Relaxed structures: Ir(001) on SnO2(101) (rutile structure)

The metal film is strained to fit the substrate, and the learned potential PET-MAD placed it. DFT then relaxed the substrate's upper half and the film's two nearest planes, with the rest of the film rigid.

The substrate's slab alone (48 O and 24 Sn atoms), relaxed in r2SCAN+rVV10:
72
Lattice="-5.7226 0 0 0 -14.2379 0 0 0 27.9035" pbc="T T F"
O -4.739 -10.986 5.5
O -1.878 -10.373 5.5
O -4.739 -6.24 5.5
O -1.878 -5.627 5.5
O -4.739 -1.494 5.5
O -1.878 -0.881 5.5
Sn -0.639 -11.682 6.372
Sn -3.501 -9.676 6.372
Sn -0.639 -6.936 6.372
Sn -3.501 -4.93 6.372
Sn -0.639 -2.191 6.372
Sn -3.501 -0.184 6.372
O -5.211 -13.33 7.063
O -2.349 -12.774 7.063
O -5.211 -8.584 7.063
O -2.349 -8.028 7.063
O -5.211 -3.838 7.063
O -2.349 -3.282 7.063
O -0.832 -10.946 8.25
O -3.694 -10.412 8.251
O -0.832 -6.2 8.25
O -3.694 -5.666 8.251
O -0.832 -1.454 8.25
O -3.694 -0.92 8.251
Sn -5.366 -14.193 8.975
Sn -2.504 -11.911 8.975
Sn -5.366 -9.447 8.975
Sn -2.504 -7.165 8.975
Sn -5.366 -4.701 8.975
Sn -2.504 -2.419 8.975
O -1.295 -13.316 9.797
O -4.156 -12.787 9.797
O -1.295 -8.57 9.797
O -4.156 -8.041 9.797
O -1.295 -3.824 9.797
O -4.156 -3.295 9.797
O -2.599 -10.969 10.83
O -5.46 -10.388 10.83
O -2.599 -6.223 10.83
O -5.46 -5.642 10.83
O -2.599 -1.477 10.83
O -5.46 -0.896 10.83
Sn -4.271 -11.819 11.648
Sn -1.41 -9.537 11.648
Sn -4.271 -7.073 11.648
Sn -1.41 -4.792 11.648
Sn -4.271 -2.327 11.648
Sn -1.41 -0.046 11.648
O -3.089 -13.327 12.368
O -0.227 -12.775 12.368
O -3.089 -8.581 12.368
O -0.227 -8.029 12.368
O -3.089 -3.836 12.368
O -0.227 -3.283 12.368
O -4.424 -10.96 13.56
O -1.563 -10.397 13.56
O -4.424 -6.214 13.56
O -1.563 -5.651 13.56
O -4.424 -1.468 13.56
O -1.563 -0.905 13.56
Sn -3.277 -14.055 14.249
Sn -0.416 -12.047 14.249
Sn -3.277 -9.309 14.249
Sn -0.416 -7.302 14.249
Sn -3.277 -4.563 14.249
Sn -0.416 -2.556 14.249
O -4.902 -13.36 15.119
O -2.041 -12.743 15.119
O -4.902 -8.614 15.119
O -2.041 -7.997 15.119
O -4.902 -3.868 15.119
O -2.041 -3.251 15.119

The strained film alone (40 Ir atoms), relaxed in r2SCAN+rVV10:
40
Lattice="-5.7226 0 0 0 -14.2379 0 0 0 27.9035" pbc="T T F"
Ir -3.225 -11.573 17.37
Ir -0.363 -11.573 17.37
Ir -3.225 -8.726 17.37
Ir -0.364 -8.726 17.37
Ir -3.225 -5.878 17.37
Ir -0.364 -5.878 17.37
Ir -3.225 -3.031 17.37
Ir -0.363 -3.031 17.37
Ir -3.225 -0.183 17.37
Ir -0.363 -0.183 17.37
Ir -4.655 -12.997 19.075
Ir -1.794 -12.997 19.075
Ir -4.655 -10.15 19.075
Ir -1.794 -10.15 19.075
Ir -4.655 -7.302 19.075
Ir -1.794 -7.302 19.075
Ir -4.655 -4.454 19.075
Ir -1.794 -4.454 19.075
Ir -4.655 -1.607 19.075
Ir -1.794 -1.607 19.075
Ir -3.223 -11.572 20.931
Ir -0.362 -11.572 20.931
Ir -3.223 -8.724 20.931
Ir -0.362 -8.724 20.931
Ir -3.223 -5.877 20.931
Ir -0.362 -5.877 20.931
Ir -3.223 -3.029 20.931
Ir -0.362 -3.029 20.931
Ir -3.223 -0.182 20.931
Ir -0.362 -0.182 20.931
Ir -4.654 -12.996 22.848
Ir -1.793 -12.996 22.848
Ir -4.654 -10.148 22.848
Ir -1.793 -10.148 22.848
Ir -4.654 -7.301 22.848
Ir -1.793 -7.301 22.848
Ir -4.654 -4.453 22.848
Ir -1.793 -4.453 22.848
Ir -4.654 -1.605 22.848
Ir -1.793 -1.605 22.848
